Relaxed structures from a DFT study of these cases:
- C on Si's site with added H near the interface of SiO2 on the polar faces of 4H-SiC
- C on Si's site near the interface of SiO2 on the polar faces of 4H-SiC

They can include metastable forms and reference structures, such as a clean host or a free molecule. Learned potentials proposed many of the starting structures, and made any amorphous part.

A periodic cell (C91H9O63Si120, charge +1), relaxed in r2SCAN:
283
Lattice="11.0972 0 0 -0.4268 11.089 0 -0.8096 0.6209 25.9901" pbc="T T T"
C 4.06 4.634 0.497
C 4.931 1.632 0.644
C 3.172 7.625 0.626
C 7.961 1.039 0.724
C 1.885 2.38 0.75
C 0.972 5.299 0.716
C 6.158 6.862 0.696
C 8.278 9.025 0.693
C 10.85 0.11 0.754
C 10.013 3.049 0.776
C 7.034 3.888 0.765
C 9.186 6.066 0.803
C 0.192 8.29 0.811
C 5.304 9.814 0.781
C 2.319 10.559 0.758
Si 3.624 2.899 1.218
Si 2.753 5.85 1.156
Si 6.597 2.174 1.332
Si 5.738 5.126 1.277
Si 7.857 7.319 1.337
Si 4.878 8.082 1.32
Si 1.905 8.819 1.343
Si 7.038 10.32 1.254
Si 1.456 0.66 1.366
Si 0.603 3.577 1.37
Si 8.739 4.315 1.375
Si -0.224 6.582 1.425
Si 9.984 9.499 1.366
Si 4.034 11.042 1.351
Si 9.633 1.363 1.482
C 2.749 5.84 3.118
C 6.596 2.151 3.224
C 3.618 2.898 3.152
C 5.73 5.107 3.183
C 7.879 7.315 3.224
C 4.882 8.069 3.223
C 7.036 10.309 3.183
C 4.037 11.036 3.249
C 1.465 0.668 3.252
C 9.6 1.386 3.321
C 0.617 3.607 3.253
C 8.736 4.355 3.252
C -0.219 6.57 3.281
C 1.921 8.808 3.258
C 10.002 9.519 3.252
Si 6.182 0.434 3.844
Si 3.175 1.188 3.837
Si 5.309 3.383 3.829
Si 2.335 4.123 3.811
Si 7.439 5.59 3.843
Si 4.447 6.325 3.803
Si 1.496 7.063 3.846
Si 6.605 8.568 3.819
Si 3.63 9.311 3.834
Si 0.205 1.896 3.911
Si 8.3 2.632 3.878
Si 10.444 4.841 3.882
Si 9.584 7.801 3.879
Si 0.613 10.031 3.874
Si 8.728 10.75 3.889
C 6.171 0.42 5.741
C 3.159 1.198 5.743
C 5.309 3.371 5.736
C 2.333 4.128 5.727
C 7.44 5.59 5.739
C 4.447 6.307 5.711
C 1.481 7.06 5.743
C 6.595 8.559 5.724
C 0.192 1.896 5.788
C 8.295 2.63 5.762
C 10.437 4.844 5.763
C 9.584 7.805 5.764
C 3.575 9.293 5.801
C 0.602 10.035 5.769
C 8.712 10.753 5.773
Si 1.462 0.673 6.408
Si 9.572 1.394 6.387
Si 6.593 2.147 6.379
Si 3.603 2.914 6.388
Si 0.631 3.626 6.382
Si 8.726 4.357 6.373
Si 5.737 5.088 6.362
Si 2.749 5.835 6.387
Si -0.229 6.566 6.374
Si 7.876 7.315 6.364
Si 4.96 7.954 6.358
Si 1.825 8.774 6.395
Si 9.992 9.531 6.401
Si 7.012 10.276 6.4
Si 4.041 11.161 6.381
H 3.9 9.38 6.863
C 8.728 4.357 8.248
C 5.724 5.109 8.243
C -0.217 6.581 8.248
C 7.86 7.331 8.238
C 4.886 8.057 8.25
C 1.472 0.674 8.291
C 9.572 1.392 8.258
C 6.579 2.127 8.259
C 3.609 2.888 8.284
C 0.639 3.628 8.258
C 2.754 5.839 8.279
C 1.9 8.797 8.275
C 10.006 9.536 8.283
C 7.013 10.28 8.285
C 4.03 11.028 8.271
Si 6.993 3.858 8.847
Si 9.16 6.111 8.837
Si 7.873 0.921 8.924
Si 1.904 2.405 8.933
Si 10.035 3.107 8.859
Si 4.031 4.609 8.927
Si 1.046 5.344 8.92
Si 6.169 6.823 8.901
Si 3.18 7.557 8.923
Si 0.187 8.299 8.914
Si 8.295 9.044 8.913
Si 5.317 9.788 8.929
Si 2.318 10.53 8.921
Si -0.672 11.268 8.917
Si 4.882 1.664 8.951
C 10.047 3.096 10.718
C 6.981 3.849 10.694
C 9.158 6.12 10.683
C 7.874 0.923 10.83
C 1.904 2.411 10.834
C 4.034 4.61 10.829
C 1.047 5.344 10.826
C 6.162 6.831 10.79
C 3.189 7.569 10.822
C 0.189 8.296 10.798
C 8.291 9.046 10.803
C 5.304 9.784 10.824
C 2.324 10.525 10.802
C -0.672 11.275 10.804
C 4.876 1.652 10.871
Si 8.729 4.355 11.118
Si 1.467 0.677 11.421
Si 5.767 5.092 11.404
Si -0.262 6.561 11.414
Si 7.879 7.3 11.405
Si 1.892 8.8 11.43
Si 10.009 9.545 11.412
Si 9.583 1.427 11.467
Si 6.603 2.165 11.465
Si 3.596 2.903 11.513
Si 0.599 3.623 11.47
Si 2.76 5.844 11.468
Si 4.897 8.06 11.476
Si 7.017 10.281 11.453
Si 4.017 10.999 11.489
C 8.734 4.339 12.841
C 1.473 0.678 13.274
C 5.811 5.081 13.28
C -0.29 6.535 13.312
C 7.896 7.272 13.297
C 1.874 8.798 13.301
C 10.012 9.56 13.277
C 7.015 10.28 13.337
C 9.58 1.453 13.441
C 6.615 2.177 13.394
C 0.561 3.627 13.42
C 2.779 5.861 13.37
C 4.915 8.056 13.413
C 4.015 10.981 13.405
C 3.579 2.922 13.47
Si 7.632 5.439 13.817
Si 8.351 2.88 13.9
Si 10.191 4.794 13.87
Si 4.55 6.3 13.939
Si 1.416 7.075 13.912
Si 9.591 7.817 13.867
Si 0.614 10.047 13.901
Si 8.724 10.779 13.946
Si 6.164 0.428 13.979
Si 3.16 1.147 13.974
Si 0.223 1.875 14.008
Si 5.343 3.414 13.978
Si 6.658 8.528 13.98
Si 3.552 9.216 14.046
Si 2.242 4.197 14.058
C 8.714 4.408 15.166
H 1.256 7.152 15.358
O 9.531 7.952 15.496
O 0.668 10.216 15.545
O 6.047 0.433 15.591
O 2.957 1.027 15.604
O 5.507 3.626 15.607
O 4.789 6.165 15.565
O 6.983 8.568 15.611
O 8.728 10.524 15.576
O 0.43 1.663 15.665
O 1.986 4.483 15.671
O 3.323 8.94 15.659
Si 1.531 0.548 16.238
Si 8.48 9.014 16.152
H 8.694 4.449 16.252
Si 5.181 4.915 16.538
H 10.4 1.76 17.115
Si 2.391 5.132 17.113
O 2.436 6.749 17.103
Si 3.076 8.244 17.125
Si 6.217 0.746 17.157
O 7.443 1.784 17.314
O 3.873 4.567 17.42
O 6.272 5.284 17.665
O 8.751 8.967 17.717
O 4.879 1.449 17.758
O 4.541 8.175 17.791
O 1.224 11.509 17.837
O 6.08 10.401 17.87
O 10.006 1.523 17.966
O 2.088 9.109 18.072
O 1.492 4.577 18.337
Si 8.597 2.155 18.388
O 8.72 3.777 18.514
Si 5.576 9.064 18.643
O 8.949 6.485 18.699
Si 1.475 10.327 18.949
Si 8.388 7.988 18.95
O 6.776 8.063 19.055
Si 4.554 2.214 19.156
O 2.991 2.599 19.287
Si 5.883 5.039 19.263
O 5.489 3.482 19.417
Si 8.702 5.079 19.483
O 0.057 10.019 19.649
Si 1.878 3.698 19.66
H 4.831 5.933 19.737
O 8.142 1.458 19.779
O 4.847 9.553 19.985
O 7.23 5.231 20.142
O 0.526 2.99 20.206
O 2.499 10.668 20.179
O 4.966 1.163 20.306
O 9.045 8.587 20.287
O 9.804 4.872 20.64
Si 4.053 10.763 20.676
Si 10.086 9.7 20.817
O 2.43 4.652 20.881
Si 8.661 1.172 21.276
Si -0.521 3.604 21.294
O 9.247 10.993 21.311
O 9.512 2.482 21.732
O 1.057 6.711 21.753
O -0.229 9.041 22.079
O 7.348 0.931 22.218
Si 1.645 5.254 22.171
O 4.515 10.66 22.23
O 0.402 4.229 22.499
Si 0.194 7.649 22.75
Si 5.62 11.518 23.064
O 9.967 6.804 23.197
O 2.528 5.516 23.508
O 5.219 1.562 23.839
O 8.829 4.466 24.097
O 1.136 7.923 24.052
O 4.112 3.7 24.225
O 9.773 2.035 24.314
O 5.084 5.988 24.311
O 3.935 8.18 24.269
O 6.682 8.241 24.277
O 2.397 10.12 24.338
O 8.711 10.374 24.328
O 6.157 10.649 24.31
O 0.001 11.23 24.334
O 2.615 1.589 24.37
Si 9.595 5.881 24.459
Si 3.678 5.178 24.595
Si 4.073 2.203 24.743
Si 5.322 7.512 24.811
Si 2.44 8.562 24.758
Si 7.318 9.668 24.825
Si 1.5 11.319 24.898
Si 9.632 11.626 24.875
Si 8.8 3.124 25.033
O 7.449 2.138 25.319
O -0.091 5.658 25.279
O 8.562 6.775 25.349
H 0.992 3.011 25.644
H 6.256 4.496 25.66
H -0.619 8.868 25.704
H 4.459 10.446 25.678

A periodic cell (C91H9O63Si120, net moment 1 μB), relaxed in r2SCAN:
283
Lattice="11.0972 0 0 -0.4268 11.089 0 -0.8096 0.6209 25.9901" pbc="T T T"
C 4.058 4.62 0.491
C 4.928 1.62 0.635
C 3.167 7.61 0.615
C 7.958 1.024 0.724
C 1.881 2.366 0.746
C 0.966 5.285 0.712
C 6.156 6.847 0.686
C 8.273 9.011 0.691
C 2.314 10.545 0.746
C 10.847 0.096 0.751
C 10.01 3.035 0.772
C 7.032 3.871 0.759
C 9.179 6.051 0.803
C 0.179 8.274 0.791
C 5.3 9.8 0.771
Si 3.621 2.883 1.22
Si 2.747 5.837 1.152
Si 6.593 2.158 1.334
Si 5.738 5.111 1.274
Si 7.85 7.305 1.34
Si 4.874 8.069 1.318
Si 1.892 8.803 1.33
Si 7.03 10.305 1.259
Si 4.03 11.028 1.349
Si 1.456 0.646 1.367
Si 0.601 3.563 1.37
Si 8.735 4.301 1.377
Si -0.229 6.57 1.423
Si 9.98 9.484 1.367
Si 9.63 1.349 1.483
C 3.615 2.882 3.148
C 2.74 5.824 3.103
C 1.464 0.653 3.249
C 6.593 2.134 3.223
C 0.613 3.593 3.249
C 5.729 5.09 3.172
C 7.872 7.303 3.223
C 4.873 8.051 3.203
C 1.9 8.79 3.22
C 9.996 9.507 3.249
C 7.031 10.296 3.181
C 4.032 11.021 3.23
C 9.599 1.373 3.318
C 8.732 4.341 3.251
C -0.226 6.557 3.278
Si 3.18 1.164 3.846
Si 5.305 3.368 3.826
Si 2.334 4.107 3.807
Si 7.434 5.578 3.842
Si 4.44 6.309 3.789
Si 1.493 7.057 3.839
Si 6.588 8.555 3.823
Si 6.168 0.413 3.851
Si 0.206 1.88 3.911
Si 8.297 2.618 3.88
Si 10.441 4.829 3.882
Si 9.578 7.79 3.88
Si 3.602 9.291 3.85
Si 0.615 10.012 3.872
Si 8.723 10.737 3.89
C 6.168 0.406 5.748
C 3.181 1.158 5.749
C 5.308 3.361 5.727
C 2.334 4.105 5.72
C 7.437 5.583 5.737
C 4.439 6.292 5.679
C 1.49 7.061 5.738
C 6.58 8.547 5.726
C 3.608 9.283 5.748
C 0.197 1.883 5.787
C 8.298 2.622 5.76
C 10.44 4.839 5.763
C 9.58 7.797 5.765
C 0.619 10.018 5.769
C 8.72 10.744 5.772
Si 5.725 5.085 6.346
Si 4.867 8 6.296
Si 1.48 0.658 6.402
Si 9.576 1.387 6.387
Si 6.587 2.133 6.368
Si 3.609 2.88 6.381
Si 0.634 3.615 6.376
Si 8.726 4.352 6.369
Si 2.751 5.82 6.366
Si -0.22 6.569 6.367
Si 7.86 7.317 6.358
Si 1.906 8.788 6.384
Si 10.006 9.523 6.398
Si 7.009 10.264 6.386
Si 4.035 11.012 6.378
C 6.592 2.148 8.243
C 8.736 4.363 8.249
C 5.727 5.081 8.234
C -0.214 6.584 8.246
C 7.857 7.333 8.238
C 4.827 7.83 8.156
C 1.478 0.668 8.295
C 9.587 1.405 8.26
C 3.608 2.897 8.283
C 0.641 3.624 8.257
C 2.735 5.818 8.27
C 1.91 8.797 8.279
C 10.01 9.536 8.286
C 7.069 10.302 8.269
C 3.993 11.068 8.263
H 5.088 8.851 8.416
Si 7 3.857 8.834
Si 9.163 6.119 8.83
Si 7.881 0.95 8.931
Si 1.911 2.403 8.926
Si 10.043 3.112 8.855
Si 4.026 4.607 8.915
Si 1.042 5.337 8.909
Si 6.176 6.779 8.879
Si 3.15 7.529 8.907
Si 0.197 8.305 8.904
Si 8.295 9.047 8.913
Si 2.332 10.525 8.923
Si -0.665 11.273 8.914
Si 4.897 1.683 8.952
Si 5.459 10.408 9.16
C 10.055 3.111 10.72
C 6.987 3.863 10.691
C 9.163 6.133 10.681
C 1.908 2.423 10.838
C 4.037 4.626 10.827
C 1.052 5.355 10.823
C 6.167 6.844 10.778
C 3.194 7.583 10.814
C 0.196 8.308 10.798
C 8.295 9.061 10.813
C 2.335 10.539 10.816
C -0.664 11.287 10.811
C 7.895 0.945 10.85
C 4.875 1.68 10.89
C 5.321 9.833 10.902
Si 8.734 4.367 11.114
Si 1.475 0.691 11.424
Si 5.77 5.106 11.396
Si -0.256 6.574 11.406
Si 7.882 7.313 11.398
Si 1.9 8.814 11.427
Si 10.018 9.557 11.411
Si 9.6 1.445 11.474
Si 6.609 2.182 11.469
Si 3.596 2.925 11.518
Si 0.606 3.636 11.466
Si 2.766 5.859 11.46
Si 4.904 8.076 11.454
Si 7.049 10.309 11.499
Si 4.009 11.038 11.535
C 8.74 4.353 12.84
C 1.48 0.696 13.284
C 5.816 5.097 13.279
C -0.283 6.55 13.31
C 7.901 7.287 13.297
C 1.882 8.813 13.303
C 10.021 9.575 13.285
C 6.622 2.194 13.405
C 0.567 3.643 13.423
C 2.784 5.878 13.368
C 4.922 8.073 13.41
C 7.034 10.3 13.373
C 4.016 11.005 13.441
C 9.591 1.471 13.457
C 3.58 2.943 13.483
Si 7.637 5.454 13.813
Si 8.359 2.897 13.904
Si 10.197 4.81 13.867
Si 4.555 6.317 13.933
Si 1.422 7.09 13.909
Si 9.598 7.83 13.865
Si 0.624 10.062 13.903
Si 6.172 0.449 13.993
Si 3.161 1.173 13.994
Si 0.229 1.893 14.014
Si 5.348 3.432 13.98
Si 6.665 8.54 13.985
Si 3.558 9.23 14.048
Si 8.742 10.796 13.966
Si 2.246 4.216 14.058
C 8.72 4.427 15.166
H 1.263 7.164 15.356
O 9.539 7.957 15.498
O 6.055 0.446 15.607
O 2.954 1.058 15.626
O 5.513 3.643 15.613
O 4.789 6.181 15.565
O 6.991 8.574 15.62
O 0.68 10.23 15.552
O 8.749 10.532 15.597
O 0.428 1.678 15.677
O 1.985 4.504 15.674
O 3.329 8.952 15.664
Si 1.529 0.564 16.247
Si 8.491 9.018 16.156
H 8.701 4.471 16.252
Si 5.182 4.933 16.537
H 10.395 1.762 17.108
Si 2.392 5.148 17.113
O 2.436 6.764 17.114
Si 3.08 8.257 17.126
Si 6.221 0.757 17.168
O 7.442 1.801 17.327
O 3.874 4.584 17.422
O 6.269 5.299 17.671
O 8.755 8.965 17.724
O 1.642 0.429 17.848
O 4.88 1.455 17.77
O 4.546 8.187 17.793
O 6.089 10.414 17.883
O 10.008 1.536 17.966
O 2.097 9.123 18.078
O 1.491 4.591 18.337
Si 8.6 2.163 18.396
O 8.72 3.784 18.53
Si 5.577 9.076 18.648
O 8.946 6.489 18.712
Si 8.386 7.994 18.957
Si 1.474 10.335 18.955
O 6.774 8.073 19.064
Si 4.549 2.224 19.163
O 2.985 2.609 19.283
Si 5.877 5.05 19.266
O 5.482 3.494 19.422
Si 8.697 5.085 19.497
Si 1.874 3.71 19.658
H 4.826 5.945 19.741
O 0.058 10.014 19.654
O 8.148 1.457 19.783
O 4.839 9.567 19.983
O 7.222 5.239 20.149
O 0.518 3.004 20.2
O 2.493 10.68 20.188
O 4.956 1.177 20.318
O 9.04 8.593 20.294
O 9.796 4.879 20.656
Si 4.048 10.774 20.685
Si 10.088 9.698 20.826
O 2.43 4.657 20.881
Si 8.663 1.172 21.283
Si -0.523 3.609 21.3
O 9.254 10.997 21.314
O 9.513 2.483 21.731
O 1.044 6.704 21.749
O -0.234 9.033 22.084
O 7.348 0.929 22.216
Si 1.646 5.255 22.175
O 4.516 10.662 22.233
O 0.407 4.223 22.501
Si 0.185 7.638 22.756
Si 5.621 11.519 23.072
O 9.956 6.793 23.195
O 2.53 5.523 23.505
O 5.222 1.568 23.834
O 1.133 7.907 24.048
O 8.828 4.448 24.088
O 4.086 3.689 24.206
O 9.768 2.02 24.309
O 5.082 5.974 24.302
O 3.932 8.165 24.258
O 6.674 8.236 24.265
O 2.387 10.102 24.323
O 8.706 10.363 24.323
O 6.158 10.644 24.307
O -0.003 11.221 24.323
O 2.617 1.567 24.355
Si 9.583 5.867 24.46
Si 3.675 5.168 24.598
Si 4.066 2.196 24.742
Si 5.32 7.499 24.808
Si 2.439 8.547 24.758
Si 7.314 9.657 24.828
Si 1.496 11.303 24.893
Si 9.631 11.612 24.878
Si 8.797 3.109 25.035
O 7.447 2.124 25.315
O -0.101 5.651 25.272
O 8.541 6.751 25.344
H 0.989 2.997 25.641
H 6.258 4.477 25.655
H -0.651 8.848 25.686
H 4.459 10.431 25.669

A periodic cell (C91H9O63Si120, charge +1), relaxed in HSE06:
283
Lattice="11.0972 0 0 -0.4268 11.089 0 -0.8096 0.6209 25.9901" pbc="T T T"
C 4.047 4.63 0.506
C 3.154 7.618 0.63
C 7.95 1.042 0.735
C 4.92 1.629 0.653
C 0.955 5.295 0.727
C 6.143 6.857 0.705
C 8.259 9.025 0.705
C 10.835 0.108 0.772
C 1.873 2.377 0.764
C 10 3.046 0.8
C 7.019 3.886 0.784
C 9.171 6.062 0.809
C 0.166 8.283 0.807
C 5.291 9.812 0.787
C 2.303 10.555 0.764
Si 3.614 2.896 1.227
Si 2.738 5.846 1.169
Si 6.583 2.172 1.348
Si 5.722 5.125 1.292
Si 7.84 7.315 1.348
Si 4.863 8.077 1.325
Si 1.878 8.811 1.336
Si 7.022 10.321 1.265
Si 1.442 0.657 1.375
Si 0.593 3.575 1.388
Si 8.724 4.314 1.393
Si -0.24 6.578 1.438
Si 9.966 9.494 1.376
Si 4.019 11.038 1.356
Si 9.619 1.36 1.501
C 2.738 5.837 3.127
C 6.581 2.149 3.237
C 3.607 2.898 3.159
C 5.715 5.106 3.197
C 7.862 7.313 3.234
C 4.867 8.062 3.213
C 1.886 8.796 3.228
C 7.023 10.305 3.19
C 4.019 11.03 3.248
C 1.449 0.663 3.258
C 9.586 1.382 3.338
C 0.607 3.604 3.269
C 8.722 4.352 3.268
C -0.236 6.565 3.292
C 9.984 9.515 3.261
Si 6.169 0.427 3.834
Si 3.158 1.187 3.824
Si 5.296 3.384 3.838
Si 2.327 4.122 3.82
Si 4.435 6.333 3.821
Si 1.482 7.062 3.846
Si 6.58 8.564 3.829
Si 3.588 9.283 3.831
Si 0.193 1.893 3.918
Si 8.286 2.629 3.889
Si 10.431 4.838 3.892
Si 7.425 5.589 3.853
Si 9.568 7.797 3.886
Si 0.602 10.02 3.872
Si 8.713 10.745 3.897
C 6.151 0.41 5.742
C 3.15 1.183 5.742
C 5.3 3.378 5.743
C 2.334 4.119 5.736
C 7.431 5.59 5.746
C 4.443 6.34 5.729
C 1.481 7.063 5.743
C 6.578 8.558 5.733
C 3.585 9.271 5.741
C 0.183 1.894 5.794
C 8.28 2.624 5.773
C 10.431 4.843 5.771
C 9.573 7.802 5.769
C 0.607 10.024 5.769
C 8.707 10.75 5.781
Si 3.974 11.003 6.155
Si 1.451 0.664 6.396
Si 9.563 1.391 6.387
Si 6.571 2.147 6.377
Si 3.607 2.899 6.391
Si 0.629 3.625 6.381
Si 8.717 4.357 6.373
Si 5.721 5.11 6.362
Si 2.752 5.839 6.383
Si -0.229 6.571 6.369
Si 7.857 7.32 6.362
Si 4.885 8.054 6.373
Si 1.88 8.782 6.381
Si 9.996 9.524 6.396
Si 7.007 10.26 6.395
H 5.288 0.233 7.616
C 8.728 4.356 8.249
C 5.721 5.109 8.245
C -0.213 6.583 8.244
C 7.858 7.331 8.237
C 1.482 0.675 8.281
C 9.571 1.388 8.258
C 6.568 2.123 8.268
C 3.608 2.887 8.292
C 0.64 3.627 8.258
C 2.753 5.842 8.279
C 4.884 8.059 8.27
C 1.914 8.8 8.268
C 10.01 9.535 8.279
C 7.005 10.276 8.293
C 4.086 11.036 8.361
Si 6.993 3.862 8.842
Si 9.161 6.115 8.828
Si 7.873 0.917 8.932
Si 1.903 2.409 8.932
Si 10.036 3.105 8.853
Si 4.028 4.617 8.927
Si 1.048 5.346 8.915
Si 6.166 6.822 8.896
Si 3.187 7.56 8.923
Si 0.195 8.301 8.902
Si 8.3 9.041 8.908
Si 2.308 10.521 8.895
Si -0.669 11.265 8.911
Si 4.882 1.722 9.024
Si 5.343 9.729 8.991
C 10.053 3.093 10.71
C 6.984 3.847 10.689
C 9.164 6.122 10.672
C 7.878 0.922 10.835
C 1.91 2.414 10.831
C 4.038 4.611 10.828
C 1.052 5.343 10.819
C 6.167 6.829 10.789
C 3.196 7.567 10.822
C 0.199 8.298 10.786
C 8.298 9.046 10.798
C 2.346 10.531 10.777
C -0.663 11.275 10.796
C 4.883 1.664 10.909
C 5.318 9.774 10.86
Si 8.735 4.356 11.098
Si 1.477 0.679 11.405
Si 5.773 5.092 11.399
Si -0.256 6.562 11.4
Si 7.885 7.298 11.395
Si 1.903 8.8 11.415
Si 10.018 9.543 11.399
Si 9.591 1.427 11.463
Si 6.618 2.171 11.478
Si 3.594 2.913 11.528
Si 0.601 3.624 11.463
Si 2.762 5.844 11.462
Si 4.902 8.048 11.488
Si 7.032 10.279 11.462
Si 4.028 10.999 11.499
C 8.741 4.337 12.819
C 1.482 0.677 13.257
C 5.82 5.08 13.273
C -0.283 6.533 13.295
C 7.903 7.268 13.284
C 1.883 8.801 13.284
C 10.02 9.558 13.262
C 7.025 10.279 13.34
C 9.587 1.451 13.431
C 6.627 2.179 13.397
C 0.564 3.626 13.408
C 2.785 5.86 13.36
C 4.921 8.051 13.416
C 4.021 10.979 13.408
C 3.581 2.926 13.475
Si 10.196 4.793 13.847
Si 7.641 5.435 13.798
Si 9.599 7.814 13.849
Si 8.363 2.883 13.885
Si 4.556 6.294 13.933
Si 1.423 7.076 13.894
Si 0.621 10.047 13.882
Si 8.735 10.773 13.939
Si 6.173 0.429 13.98
Si 3.162 1.147 13.97
Si 0.229 1.872 13.993
Si 5.351 3.417 13.975
Si 6.669 8.523 13.971
Si 3.555 9.212 14.043
Si 2.241 4.201 14.052
C 8.726 4.409 15.136
H 1.262 7.158 15.34
O 9.544 7.943 15.475
O 0.67 10.214 15.522
O 6.054 0.44 15.59
O 2.951 1.022 15.594
O 0.431 1.656 15.647
O 5.515 3.631 15.599
O 4.792 6.157 15.556
O 6.999 8.557 15.595
O 8.743 10.508 15.564
O 1.974 4.492 15.659
O 3.316 8.934 15.652
Si 8.493 8.999 16.134
Si 1.526 0.54 16.223
H 8.711 4.451 16.221
Si 5.177 4.912 16.532
H 10.396 1.781 17.1
Si 2.385 5.136 17.1
O 2.432 6.749 17.085
Si 3.065 8.244 17.118
Si 6.212 0.748 17.156
O 7.446 1.771 17.322
O 3.863 4.565 17.4
O 4.88 1.463 17.749
O 6.256 5.278 17.665
O 8.752 8.94 17.698
O 4.522 8.189 17.795
O 1.214 11.489 17.82
O 6.058 10.403 17.867
O 10.01 1.547 17.952
O 2.066 9.096 18.061
O 1.493 4.587 18.329
Si 8.598 2.157 18.387
O 8.701 3.778 18.508
Si 5.566 9.068 18.644
O 8.935 6.476 18.711
Si 8.379 7.981 18.941
Si 1.464 10.316 18.94
O 6.769 8.07 19.042
Si 4.539 2.216 19.148
O 2.978 2.603 19.273
Si 5.865 5.037 19.262
O 5.466 3.485 19.421
Si 8.683 5.07 19.487
Si 1.873 3.706 19.651
H 4.816 5.936 19.733
O 0.055 10.017 19.655
O 8.162 1.459 19.78
O 4.851 9.554 19.992
O 7.211 5.224 20.14
O 0.52 3.002 20.19
O 2.498 10.653 20.16
O 4.944 1.161 20.29
O 9.036 8.588 20.269
O 9.776 4.847 20.646
Si 4.045 10.762 20.67
Si 10.079 9.687 20.816
O 2.425 4.653 20.874
Si 8.664 1.161 21.279
Si -0.523 3.593 21.29
O 9.236 10.974 21.313
O 9.532 2.456 21.738
O 1.045 6.694 21.761
O -0.247 9.013 22.073
O 7.342 0.932 22.209
Si 1.643 5.242 22.17
O 4.507 10.676 22.222
O 0.404 4.214 22.488
Si 0.185 7.631 22.757
Si 5.615 11.524 23.06
O 9.963 6.789 23.22
O 2.523 5.494 23.508
O 5.216 1.563 23.842
O 1.133 7.915 24.048
O 8.817 4.46 24.127
O 4.109 3.696 24.241
O 9.746 2.03 24.337
O 5.066 5.988 24.322
O 3.923 8.18 24.282
O 6.666 8.242 24.296
O 2.371 10.113 24.348
O 6.153 10.65 24.3
O -0.014 11.245 24.349
O 2.614 1.58 24.379
O 8.7 10.372 24.354
Si 9.581 5.874 24.483
Si 3.668 5.171 24.604
Si 4.069 2.198 24.751
Si 5.306 7.51 24.824
Si 2.426 8.557 24.766
Si 7.301 9.67 24.837
Si 1.487 11.319 24.908
Si 9.618 11.625 24.896
Si 8.784 3.119 25.061
O -0.111 5.659 25.309
O 7.435 2.14 25.354
O 8.546 6.761 25.371
H 0.979 3.009 25.66
H 6.241 4.497 25.679
H -0.667 8.856 25.703
H 4.45 10.446 25.684
